Relaxed surfaces of Cs3B11H2Si (C2/m)

Miller indices refer to the conventional cell with roughly a = 25.7 Å, b = 4.4 Å, c = 8.8 Å, beta = 99.8°. A slab's termination, or an adsorbate's site, needn't be the most stable one. Unless it was free, the lattice is the bulk crystal's, which may come from another functional.

A (11-3) slab (110 B, 30 Cs, 20 H and 10 Si atoms), relaxed in r2SCAN+rVV10 with the first 61 atoms held:
170
Lattice="13.0191 0 0 3.6701 15.3462 0 0 0 28.379" pbc="T T F"
B 5.24 7.483 12.034
B 2.907 2.535 12.124
H 6.432 7.198 12.092
B 10.825 1.89 12.233
Cs 9.51 6.472 12.227
B 2.46 0.797 12.473
Cs 14.123 5.353 12.474
B 12.766 9.909 12.476
Cs 5.716 4.234 12.722
B 4.401 8.816 12.715
B 12.319 8.171 12.824
B 9.986 3.222 12.915
H 8.794 3.508 12.857
Si 12.542 2.611 13.039
B 1.524 2.132 13.137
B 3.944 7.031 13.093
B 13.484 13.103 13.111
B 3.814 1.585 13.248
H 5.013 1.298 13.306
B 5.126 12.018 13.295
Cs 8.037 0.553 13.485
B 13.065 11.358 13.461
B 11.27 4.048 13.7
B 4.692 10.227 13.674
Cs 16.325 14.81 13.687
B 2.897 2.916 13.912
Cs 7.925 13.721 13.888
B 10.836 2.257 14.079
B 12.148 12.689 14.126
H 10.949 12.976 14.068
B 14.438 12.142 14.237
B 2.477 1.171 14.262
B 12.018 7.243 14.281
Si 3.419 11.663 14.334
B 3.643 6.104 14.549
H 7.168 10.767 14.517
B 5.976 11.052 14.458
B 11.561 5.458 14.658
Cs 10.246 10.04 14.652
B 3.196 4.366 14.897
Cs 14.858 8.921 14.899
B 13.501 13.477 14.901
Cs 6.452 7.803 15.146
B 5.136 12.385 15.14
B 13.054 11.739 15.249
B 10.722 6.791 15.34
H 9.529 7.076 15.281
B 10.55 1.325 15.536
Si 13.278 6.18 15.464
B 4.679 10.6 15.517
B 2.26 5.701 15.561
B 2.192 0.24 15.719
H 5.748 4.867 15.73
B 4.549 5.154 15.672
Cs 8.773 4.121 15.91
B 13.8 14.927 15.886
Cs 13.391 3.033 16.111
B 12.006 7.616 16.124
B 5.427 13.795 16.098
Cs 4.99 1.944 16.313
B 3.633 6.484 16.337
H 6.258 9.734 7.454
Cs 12.812 1.517 7.664
Cs 10.856 8.882 8.104
Cs 1.894 7.506 8.223
B 3.478 4.341 8.289
Cs 5.843 6.602 8.293
B 5.425 10.078 8.271
Si 14.867 10.998 8.273
B 12.007 5.88 8.387
B 3.73 10.51 8.485
B 11.501 4.409 8.713
B 4.974 11.485 9.041
B 2.958 2.566 9.236
B 13.549 12.171 9.166
B 2.52 0.953 9.282
B 10.621 5.68 9.349
H 9.464 6.061 9.266
Si 1.828 4.29 9.378
B 12.95 4.904 9.43
B 10.43 0.092 9.49
B 4.378 3.631 9.504
B 4.583 9.464 9.528
B 13.273 10.636 9.496
Cs 8.798 2.865 9.594
H 5.551 3.309 9.619
B 13.76 13.707 9.816
B 5.823 14.742 9.804
B 5.36 12.893 9.902
B 12.067 6.319 10.143
B 3.556 5.03 10.292
Cs 5.31 0.586 10.439
B 11.542 4.67 10.489
Si 15.496 14.538 10.529
B 12.864 14.998 10.546
H 11.676 15.237 10.52
B 12.838 9.51 10.695
B 6.729 13.55 10.725
B 4.429 14.124 10.692
B 3.148 3.431 10.776
H 7.921 13.271 10.759
B 4.369 8.443 10.861
B 12.391 7.792 11.037
Cs 10.966 12.325 10.975
B 3.942 6.605 11.184
B 10.492 0.49 11.312
Cs 7.187 10.247 11.254
Cs 15.651 11.326 11.373
H 10.243 9.399 11.537
B 11.437 9.116 11.648
B 5.813 14.796 11.559
B 13.803 14.065 11.655
B 13.734 8.556 11.843
B 5.401 13.078 11.778
B 11.268 3.666 11.871
Si 2.673 8.061 11.88
B 9.198 0.919 16.526
H 8.007 1.2 16.487
B 11.575 5.828 16.496
B 11.511 0.352 16.662
B 3.201 4.755 16.708
B 12.762 10.798 16.675
B 6.744 14.626 16.833
Si 4.158 15.231 16.789
B 4.368 9.646 16.948
H 7.926 14.338 16.88
B 12.311 9.047 17.026
Cs 10.827 13.632 16.999
B 10.558 1.662 17.323
B 3.919 7.927 17.259
Cs 7.422 11.29 17.473
Cs 15.538 12.552 17.526
B 2.228 0.594 17.588
H 10.244 10.631 17.602
B 13.76 15.281 17.622
B 11.422 10.361 17.689
B 11.278 4.8 17.873
B 2.956 9.295 17.943
Si 14.01 9.741 17.943
B 5.498 14.155 17.936
B 5.338 8.679 18.018
B 2.955 3.722 18.084
H 6.511 8.367 18.073
B 10.868 3.112 18.214
B 2.566 2.002 18.441
B 12.694 11.236 18.442
B 4.438 10.044 18.719
Cs 9.652 7.717 18.753
B 9.901 4.385 18.931
H 8.72 4.685 18.918
B 3.978 8.42 18.947
B 12.28 9.489 18.864
H 5.181 2.425 19.023
B 12.284 3.807 19.016
B 5.288 12.973 19.021
B 13.303 14.485 18.977
B 4.011 2.722 19.053
Si 1.2 3.339 19.158
Cs 5.443 5.564 19.234
B 4.875 11.52 19.261
B 12.786 12.569 19.382
Cs 14.187 6.718 19.515
B 11.282 4.987 19.638
Cs 8.142 1.778 20.01
B 2.859 3.201 20.027
B 10.895 3.479 19.99
Cs 12.359 0.417 20.216
B 12.799 13.845 20.288
Cs 7.048 15.284 20.743
H 12.564 14.07 21.443

A (113) slab (110 B, 30 Cs, 20 H and 10 Si atoms), relaxed in r2SCAN+rVV10 with the first 62 atoms held:
170
Lattice="13.0191 0 0 -0.7437 15.7614 0 0 0 28.0414" pbc="T T F"
B 6.308 13.052 12.027
B 7.913 2.692 12.147
B 12.554 8.987 12.078
Cs 2.048 6.797 12.154
Cs 10.452 0.489 12.252
Cs 5.094 9.942 12.35
B 7.607 7.752 12.426
B 12.248 14.046 12.357
B 0.834 3.687 12.477
Si 8.864 13.173 12.639
B 12.238 12.25 12.694
H 2.026 3.743 12.763
B 7.624 5.956 12.769
B 12.569 4.728 12.937
H 5.072 6.918 12.911
B 7.147 14.194 12.995
B 10.865 13.267 13.119
B 6.271 6.975 13.198
B 12.557 2.883 13.302
Cs 2.046 0.691 13.38
Cs 9.713 10.175 13.432
B 7.157 12.35 13.366
Cs 5.104 3.898 13.485
B 12.268 8 13.498
B 7.612 1.705 13.563
B 8.561 7.083 13.746
B 0.135 13.375 13.667
B 12.278 6.156 13.87
B 6.856 15.622 13.928
H 1.335 13.432 13.953
H 5.124 0.846 14.102
B 11.801 14.394 14.096
Si 10.561 7.177 14.225
B 7.188 8.1 14.171
B 6.316 0.902 14.388
B 11.818 12.598 14.439
B 7.177 6.304 14.507
Cs 1.312 10.408 14.515
Cs 9.717 4.1 14.613
B 12.256 1.896 14.718
Cs 4.359 13.553 14.711
B 0.099 7.298 14.837
B 6.872 11.363 14.787
Si 8.872 1.022 15
B 12.246 0.099 15.055
H 1.291 7.354 15.123
B 6.889 9.568 15.13
B 11.834 8.34 15.297
H 4.336 10.529 15.272
B 7.155 2.044 15.356
B 10.873 1.117 15.479
B 5.535 10.586 15.559
B 7.165 0.199 15.727
Cs 1.31 4.302 15.741
B 11.821 6.495 15.663
Cs 4.369 7.509 15.846
Cs 8.977 13.786 15.793
B 6.877 5.316 15.924
B 11.533 11.611 15.859
B 0.143 1.225 16.027
B 7.825 10.694 16.107
B 11.543 9.767 16.23
Cs 11.116 8.884 7.233
H 7.02 15.443 7.456
Cs 10.942 3.181 8.13
Cs 6.04 12.517 8.463
B 7.604 15.577 8.509
B -0.158 6.191 8.717
B 8.418 6.877 8.698
B 0.201 13.244 8.686
Cs 10.093 12.657 8.84
B 0.648 0.744 8.888
B 8.28 10.137 8.895
B 8.42 5.378 9.039
B 0.136 11.748 9.025
B 0.005 14.759 9.12
B 1.428 6.284 9.235
B 8.253 8.39 9.216
B 9.98 -0.001 9.291
Cs 2.735 3.076 9.257
B 0.297 7.558 9.295
H 2.609 6.393 9.431
H 5.787 9.411 9.447
Si 11.943 0.033 9.472
B 8.757 1.053 9.549
B 0.323 5.118 9.74
B 6.966 9.452 9.725
B 7.968 14.833 9.897
Cs 5.568 6.381 9.978
B 8.306 4.159 10.1
B -0.079 10.535 10.055
B 1.569 0.11 10.165
B -0.02 8.834 10.296
Si 9.601 9.611 10.286
H 2.753 0.206 10.432
B 8.369 2.429 10.417
H 5.786 3.34 10.591
B 0.241 1.083 10.659
B 7.864 10.575 10.668
B 11.56 9.718 10.793
Cs 5.875 0.299 10.92
B 6.975 3.402 10.888
Cs 10.578 6.563 10.931
B 7.871 8.772 11.046
B -0.486 15.077 10.977
B 0.007 4.224 11.094
Cs 2.167 12.913 11.137
B 7.622 13.829 11.209
B 9.296 3.516 11.425
B 0.856 9.868 11.364
B -0.025 2.497 11.558
H 2.049 9.933 11.618
B 7.593 12.014 11.559
H 5.124 13 11.722
B 7.914 4.525 11.837
B 12.505 10.839 11.775
Si 11.283 3.559 11.857
H 1.329 1.286 16.338
B 6.862 3.431 16.277
B 11.806 2.245 16.439
H 4.391 4.431 16.404
B 6.468 11.706 16.516
Si 9.818 10.779 16.594
B 5.576 4.481 16.676
B 11.801 0.495 16.798
Cs 4.201 1.427 16.875
B 6.437 9.959 16.888
B 11.535 5.461 17.032
Cs 8.799 7.74 17.113
B 12.434 10.896 17.144
Cs 0.522 14.017 17.064
B 6.15 14.927 17.158
B 11.518 3.704 17.332
Si 8.132 4.586 17.348
H 0.603 10.946 17.422
B 6.197 13.146 17.41
H 3.575 14.069 17.572
B 6.377 5.585 17.741
B 11.119 11.88 17.697
B 10.104 4.702 17.771
B 4.746 14.172 17.82
B 11.165 10.121 18.011
B 6.368 3.82 18.065
Cs 0.859 7.858 18.081
B 6.008 8.994 18.215
B 10.732 15.327 18.163
B 12.501 4.796 18.314
B 7.236 14.313 18.454
H 0.654 4.833 18.61
B 5.96 6.925 18.634
B 10.768 13.219 18.617
B 4.785 8.049 18.705
H 3.572 8.052 18.745
Cs 3.737 11.074 18.75
B 11.13 5.839 18.779
Si 9.205 14.318 18.811
B 5.668 15.362 18.842
Cs 9.179 1.763 18.956
B 11.117 4.148 18.996
B 11.039 8.867 19.021
B 5.819 13.722 18.957
B 6.102 2.6 19.074
B 6.135 1.099 19.344
B 10.983 7.356 19.296
Cs 0.429 1.816 19.526
B 11.29 14.529 19.488
Cs 8.416 11.08 19.912
Si 6.532 8.233 19.998
H 12.034 14.705 20.431
Cs 8.31 5.392 20.818

A (11-2) slab (88 B, 24 Cs, 16 H and 8 Si atoms), relaxed in r2SCAN+rVV10 with the first 42 atoms held:
136
Lattice="12.3775 0 0 -3.0866 12.648 0 0 0 27.8721" pbc="T T F"
B 3.705 2.413 12.241
B 9.91 2.38 12.224
B 11.738 2.394 12.215
B 6.807 10.241 12.244
B 0.635 10.275 12.227
B 2.463 10.261 12.218
B 5.586 2.402 12.251
B 8.688 10.253 12.254
B 0.6 2.402 13.454
B 2.481 2.414 13.464
B 6.825 2.395 13.49
B 8.653 2.381 13.481
B 5.583 10.242 13.467
B -2.45 10.262 13.493
B -0.622 10.276 13.484
B 3.702 10.254 13.457
Cs 4.64 0.005 14.401
Cs 10.829 0.005 14.401
Si 1.546 0.876 14.401
B 7.734 1.193 14.4
B 1.545 3.507 14.399
B 7.734 3.549 14.399
H 1.546 4.735 14.399
Cs 4.659 4.757 14.418
H 7.734 4.784 14.398
Cs 10.809 4.754 14.379
H -1.541 7.874 14.404
Cs 1.534 7.9 14.384
H 4.647 7.923 14.404
Cs 7.761 7.903 14.423
B -1.541 9.108 14.403
B 4.648 9.15 14.403
B -1.541 11.465 14.402
Si 4.647 11.781 14.402
B 0.61 2.415 15.335
B 2.491 2.404 15.345
B 6.815 2.382 15.318
B 8.643 2.396 15.309
B 3.712 10.243 15.338
B -2.46 10.277 15.321
B -0.632 10.263 15.312
B 5.593 10.255 15.348
H 1.864 3.193 6.721
H 4.592 8.683 7.372
H 7.828 4.21 7.57
H -1.443 8.372 7.598
B 1.836 2.497 7.727
Cs 1.517 12.631 7.685
Cs 7.684 12.574 7.674
Cs 11.096 4.014 7.752
Cs 4.589 4.297 7.814
Cs 7.679 8.143 7.982
Cs 1.611 8.207 8.041
B 1.382 1.027 8.212
B 4.607 9.602 8.194
B 7.802 3.192 8.266
B -1.508 9.412 8.259
Si -1.598 11.692 8.319
Si 7.718 0.891 8.374
B 4.632 11.485 8.492
B 6.694 2.349 9.152
B 8.83 2.282 9.168
B 9.792 10.236 9.159
B -0.499 10.351 9.184
B 3.582 10.423 9.173
B 5.668 10.388 9.152
B 2.387 2.378 9.261
B 0.742 2.036 9.366
B 9.988 2.309 10.391
B 11.779 2.275 10.423
B 3.672 2.414 10.38
B 5.535 2.411 10.365
B 8.633 10.245 10.364
B 0.668 10.309 10.408
B 2.418 10.338 10.396
B 6.846 10.285 10.353
Cs 1.51 4.705 11.231
Cs 7.782 4.702 11.212
H 10.879 4.75 11.191
Cs 4.624 7.958 11.176
Si 4.607 0.868 11.297
B 4.618 3.517 11.304
B 10.875 3.518 11.264
H 4.615 4.744 11.276
Cs -1.525 7.924 11.259
H 1.553 7.886 11.252
H 7.726 7.915 11.28
B 1.548 9.119 11.301
B 7.734 9.142 11.321
Si 7.754 11.79 11.336
Cs 7.729 0.019 11.364
B 10.845 1.152 11.366
B 1.54 11.491 11.362
Cs -1.526 12.588 11.361
B 5.581 2.37 16.546
B 9.855 2.396 16.544
B 0.58 10.264 16.546
B 8.683 10.29 16.549
B 3.721 2.389 16.555
B 11.78 2.413 16.555
B 2.504 10.248 16.557
B 6.823 10.272 16.559
B 4.656 3.572 17.401
B 10.812 3.553 17.39
H 4.657 4.786 17.383
H 10.811 4.764 17.352
Cs 1.567 5.007 17.437
Cs 7.718 4.985 17.427
Cs -1.564 7.667 17.433
Cs 4.671 7.664 17.442
H 1.537 7.898 17.358
H 7.757 7.875 17.39
B 1.538 9.108 17.395
B 7.756 9.089 17.406
B 4.645 1.185 17.486
B 7.747 11.477 17.488
Si 10.823 0.89 17.564
Si 1.548 11.772 17.565
Cs 7.731 0.021 17.679
Cs -1.544 12.641 17.683
B 3.752 2.445 18.361
B 5.54 2.44 18.365
B 9.895 2.523 18.421
B 11.751 2.529 18.414
B 0.619 10.139 18.423
B 2.477 10.135 18.418
B 6.853 10.22 18.365
B 8.642 10.223 18.368
B 2.345 2.534 19.144
B 5.447 10.133 19.149
B 6.935 2.532 19.167
B 0.788 2.586 19.169
B 8.491 2.584 19.195
B -2.34 10.129 19.168
B -0.785 10.077 19.195
B 3.89 10.08 19.175

A (111) slab (66 B, 18 Cs, 12 H and 6 Si atoms), relaxed in r2SCAN+rVV10 with the first 37 atoms held:
102
Lattice="9.7846 0 0 -0.9681 12.9831 0 0 0 27.633" pbc="T T F"
B 2.364 8.859 11.816
B 3.913 1.866 12.011
B 5.662 8.793 12.003
H 6.857 6.387 12.059
Cs 0.009 11.216 12.174
B 5.108 0.655 12.345
H 3.913 3.062 12.289
B 6.858 7.583 12.337
B 8.407 0.589 12.532
B 3.321 0.534 12.918
Si 6.858 10.146 12.931
Cs 3.898 6.147 12.996
B 6.676 0.47 13.107
Cs 0.952 2.862 13.234
B 8.054 8.524 13.169
B 1.568 8.5 13.366
B 6.858 12.152 13.396
B 6.266 8.38 13.736
B 7.826 1.465 13.927
B -0.163 8.354 13.934
H 0.987 5.897 13.955
Cs 3.922 10.774 14.081
B 8.976 0.211 14.227
H 7.826 2.667 14.206
B 0.987 7.1 14.234
B 2.547 0.185 14.425
B 7.245 0.065 14.796
B 0.987 9.396 14.766
Cs 7.86 5.703 14.927
B 0.759 0.041 14.993
B 2.137 8.094 15.055
Cs 4.915 2.418 15.166
B 5.492 8.031 15.244
Si 0.987 11.402 15.231
B 0.406 7.975 15.63
B 1.955 0.982 15.825
B 3.705 7.91 15.817
H 5.756 2.576 6.802
Cs 2.385 12.276 7.798
B 5.849 2.101 7.902
B 8.664 9.59 8.349
H -0.487 7.038 8.411
Cs 5.756 7.288 8.696
B 7.104 1.634 8.793
Cs 2.884 3.595 8.792
B 0.527 1.482 8.885
B 9.075 8.128 8.851
Si -0.683 11.22 9.006
B 5.352 1.579 9.254
B 0.36 9.474 9.319
B 8.613 1.372 9.402
B 0.026 0.073 9.636
B 3.47 9.378 9.623
Cs 5.846 11.57 9.766
B 8.248 8.963 9.975
B 1.821 9.251 10.14
B 0.007 2.406 10.191
H 2.975 6.764 10.161
B 1.161 1.121 10.51
H -0.005 3.583 10.48
B 2.953 7.956 10.451
B 4.586 1.084 10.64
B 9.255 0.952 11.044
B 2.972 10.301 10.981
B 2.715 0.932 11.192
Cs 0.124 6.4 11.201
B 4.104 8.977 11.252
Cs 6.875 3.409 11.43
B 7.438 8.909 11.435
Si 2.959 12.292 11.374
Cs 7.818 10.305 15.937
H 1.963 2.166 16.12
H 4.893 5.535 16.114
B 2.181 12.741 16.166
B 5.472 12.693 16.32
B 4.908 6.736 16.39
Cs 2.078 5.008 16.473
B 0.401 12.644 16.731
Si 4.907 9.218 16.915
B 3.752 12.585 16.893
B 6.247 7.671 17.029
B -0.36 7.678 17.108
Cs 8.775 2.02 17.177
B 4.882 11.257 17.202
B 3.737 7.551 17.508
H 9.151 4.997 17.63
B 5.894 0.662 17.652
B 7.83 7.491 17.715
H 5.874 1.851 17.916
B 9.14 6.155 17.927
B 6.066 12.347 17.994
B -0.535 12.219 18.065
B 2.32 7.374 18.305
B 0.679 7.313 18.487
B 7.646 12.086 18.497
B 4.429 12.273 18.509
B 9.065 8.681 18.573
Cs 2.275 10.264 18.95
Si 8.826 10.629 19.045
B 8.853 7.181 19.118
Cs 2.944 1.226 19.253
Cs 5.875 9.405 20.218

A (111) slab (66 B, 18 Cs, 12 H and 6 Si atoms), relaxed in r2SCAN+rVV10 with the first 37 atoms held:
102
Lattice="9.7846 0 0 -0.9681 12.9831 0 0 0 27.8499" pbc="T T F"
B 6.096 7.64 11.806
B -0.389 7.616 12.003
B 4.9 11.269 12.033
B 4.308 7.496 12.374
B 5.868 0.581 12.565
H 8.814 5.014 12.593
B 7.664 7.47 12.572
Cs 1.965 9.89 12.718
H 5.868 1.784 12.844
B 8.814 6.216 12.872
B 6.05 12.31 12.865
B -0.379 12.284 13.063
B 8.814 8.512 13.404
B 4.319 12.164 13.434
Cs 5.903 4.819 13.565
B 7.618 12.141 13.631
B 0.18 7.211 13.693
Cs 2.958 1.534 13.803
B 3.534 7.147 13.881
Si 8.814 10.518 13.869
B 8.233 7.092 14.267
B -0.003 0.099 14.462
H 2.942 4.62 14.51
B 1.747 7.026 14.454
Cs 5.878 9.448 14.625
H -0.002 1.294 14.74
B 2.943 5.815 14.788
B 0.225 11.871 14.796
B 3.524 11.805 14.983
Cs -0.018 4.379 15.447
Si 2.943 8.379 15.382
B 8.222 11.75 15.369
B 4.139 6.756 15.62
B 1.792 11.686 15.558
Cs 6.822 1.095 15.685
B 7.438 6.733 15.817
B 2.943 10.385 15.847
Cs 0.802 1.09 6.788
H 7.496 1.188 7.358
B 7.761 0.722 8.448
Cs 4.149 11.079 8.393
B 0.612 8.386 8.635
H 0.876 5.701 8.924
B 0.754 6.853 9.21
B 2.59 0.231 9.279
B 8.958 7.674 9.291
B 9.006 0.355 9.356
B 7.306 7.692 9.515
Cs 4.983 2.409 9.558
B 1.019 9.514 9.668
B 7.295 0.186 9.833
B 1.976 7.979 9.804
B 0.754 0.11 9.943
Si 1.021 11.46 9.987
B 5.765 7.864 10.102
B 0.393 7.933 10.545
B 3.696 7.879 10.451
Cs 7.767 10.46 10.562
B 2.016 1.024 10.673
H 4.881 5.465 10.743
H 2.058 2.203 10.977
B 4.845 6.662 10.956
B 2.192 12.748 11.038
B 5.501 12.703 11.212
Si 4.855 9.265 11.43
Cs 1.926 5.152 11.628
B 0.479 12.645 11.6
B 3.748 12.566 11.749
Cs 8.817 2.121 11.934
B 2.365 6.637 16.22
H 6.842 4.111 16.332
B 5.707 6.588 16.34
Cs -0.05 8.927 16.379
B 2.957 12.681 16.419
B 6.854 5.297 16.613
H 3.909 0.887 16.74
B 4.111 11.417 16.678
B 7.409 11.365 16.865
B 6.825 7.643 17.196
B 2.364 11.271 17.208
B 5.67 11.227 17.408
B 8.008 6.331 17.487
Cs 0.935 0.698 17.734
B 1.479 6.336 17.661
Si 6.83 9.568 17.74
Cs 3.921 4.108 17.777
B 6.34 6.194 17.951
H 0.76 3.749 18.087
B -0.215 6.273 18.135
B 6.817 12.184 18.306
B 0.854 4.906 18.407
B 1.632 10.535 18.476
B 8.017 10.993 18.547
H 7.779 0.389 18.573
Si 0.768 7.668 19.203
Cs 4.105 8.2 19.189
B -0.367 10.433 19.162
B 6.259 10.837 19.164
B 0.923 9.628 19.515
B 1.296 5.884 19.575
Cs 3.833 12.544 19.996
Cs 8.024 5.637 20.715
